Relaxed crystal structures

VO(AsO4) (P4/n), relaxed in r2SCAN+U+rVV10:
{"group": "P4/n", "origin": 2, "cell": {"a": 6.313, "c": 4.114}, "sites": [["V", "2c", 0.25, 0.25, 0.1369], ["As", "2a", 0.25, 0.75, 0], ["O", "2c", 0.25, 0.25, 0.7539], ["O", "8g", 0.0375, 0.696, 0.7649]]}

FeVO4 (Cmcm), relaxed in r2SCAN+U+rVV10:
{"group": "Cmcm", "cell": {"a": 5.603, "b": 8.191, "c": 6.153}, "sites": [["Fe", "4a", 0, 0, 0], ["V", "4c", 0, 0.3591, 0.25], ["O", "8f", 0, 0.2401, 0.0318], ["O", "8g", 0.2637, 0.4794, 0.25]]}

CoVO4 (Cmcm), relaxed in r2SCAN+U+rVV10:
{"group": "Cmcm", "cell": {"a": 5.443, "b": 8.072, "c": 5.73}, "sites": [["Co", "4a", 0, 0, 0], ["V", "4c", 0, 0.3548, 0.25], ["O", "8f", 0, 0.2319, 0.0202], ["O", "8g", 0.2688, 0.4848, 0.25]]}

V2O2(SO4)3 (C2), relaxed in r2SCAN+U+rVV10:
{"group": "C2", "cell": {"a": 8.445, "b": 6.162, "c": 10.189, "beta": 110.76}, "sites": [["V", "4c", 0.1646, 0, 0.309], ["S", "4c", 0.2506, 0.5018, 0.3468], ["S", "2a", 0, 0.1814, 0], ["O", "4c", 0.3599, 0.001, 0.3492], ["O", "4c", 0.1332, 0.313, 0.311], ["O", "4c", 0.1326, 0.6919, 0.3064], ["O", "4c", 0.159, 0.0065, 0.499], ["O", "4c", 0.3699, 0.4996, 0.2754], ["O", "4c", 0.0814, 1.0134, 0.1196], ["O", "4c", 0.1322, 0.2967, -0.0258]]}

V2O2(SO4)3 (C2), relaxed in r2SCAN+U+rVV10:
{"group": "C2", "cell": {"a": 6.138, "b": 8.265, "c": 10.365, "beta": 105.55}, "sites": [["V", "4c", 0.1567, 0.961, 0.2926], ["S", "4c", 0.693, 0.9069, 0.3676], ["S", "2a", 0, 0.9078, 0], ["O", "4c", 0.1282, 0.777, 0.2682], ["O", "4c", 0.8637, 0.0008, 0.3192], ["O", "4c", 0.4725, -0.0233, 0.2928], ["O", "4c", 0.2716, 0.9489, 0.4902], ["O", "4c", 0.7076, 0.7355, 0.3466], ["O", "4c", 0.0675, 0.031, 0.1198], ["O", "4c", 0.8017, 0.8231, 0.0078]]}

MnVO3(SO4) (P21), relaxed in r2SCAN+U+rVV10:
{"group": "P2_1", "cell": {"a": 4.985, "b": 7.872, "c": 7.232, "beta": 103.68}, "sites": [["Mn", "2a", 0.2307, 0.25, 0.2255], ["V", "2a", 0.7977, 0.4843, 0.4027], ["S", "2a", 0.6013, 0.0743, 0.9836], ["O", "2a", 0.4162, 0.0684, 0.1163], ["O", "2a", 0.8143, 0.202, 0.0294], ["O", "2a", 0.288, 0.4003, 0.0193], ["O", "2a", 0.0913, 0.4345, 0.3342], ["O", "2a", 0.6191, 0.3123, 0.4104], ["O", "2a", 0.1307, 0.0954, 0.3917], ["O", "2a", 0.5751, 0.6166, 0.2126]]}

MnVO3(SO4) (P1), relaxed in r2SCAN+U+rVV10:
{"group": "P1", "cell": {"a": 5.177, "b": 5.327, "c": 4.68, "alpha": 95.39, "beta": 99, "gamma": 98.18}, "sites": [["Mn", "1a", 0.691, 0.309, 0], ["V", "1a", 0.2516, 0.1395, 0.4213], ["S", "1a", 0.8382, 0.7361, 0.5975], ["O", "1a", 0.3894, 0.3305, 0.7344], ["O", "1a", 0.004, 0.2676, 0.2561], ["O", "1a", 0.4725, 0.0992, 0.2026], ["O", "1a", 0.11, 0.8257, 0.5159], ["O", "1a", 0.6593, 0.6208, 0.3322], ["O", "1a", 0.7456, 0.9525, 0.7377], ["O", "1a", 0.9032, 0.5495, 0.8042]]}

CoVO4 (P2/c), relaxed in r2SCAN+U+rVV10:
{"group": "P2/c", "cell": {"a": 4.262, "b": 5.339, "c": 4.722, "beta": 89.57}, "sites": [["Co", "2f", 0.5, 0.6427, 0.25], ["V", "2e", 0, 0.1687, 0.25], ["O", "4g", 0.2307, 0.1171, 0.9252], ["O", "4g", 0.2648, 0.3825, 0.4152]]}

CoVO4 (I41md), relaxed in r2SCAN+U+rVV10:
{"group": "I4_1md", "cell": {"a": 6.269, "c": 5.585}, "sites": [["Co", "4a", 0, 0, 0], ["V", "4a", 0, 0, 0.4857], ["O", "8b", 0, 0.2015, 0.2605], ["O", "8b", 0, 0.1911, 0.7443]]}

CoVO4 (C2/m), relaxed in r2SCAN+U+rVV10:
{"group": "C2/m", "cell": {"a": 11.59, "b": 3.664, "c": 6.25, "beta": 107.86}, "sites": [["Co", "4i", 0.2072, 0, 0.322], ["V", "4i", 0.1021, 0, 0.7341], ["O", "4i", 0.147, 0, 0.0089], ["O", "4i", 0.2607, 0, 0.6412], ["O", "4i", 0.0512, 0, 0.3474], ["O", "4i", 0.3678, 0, 0.3129]]}
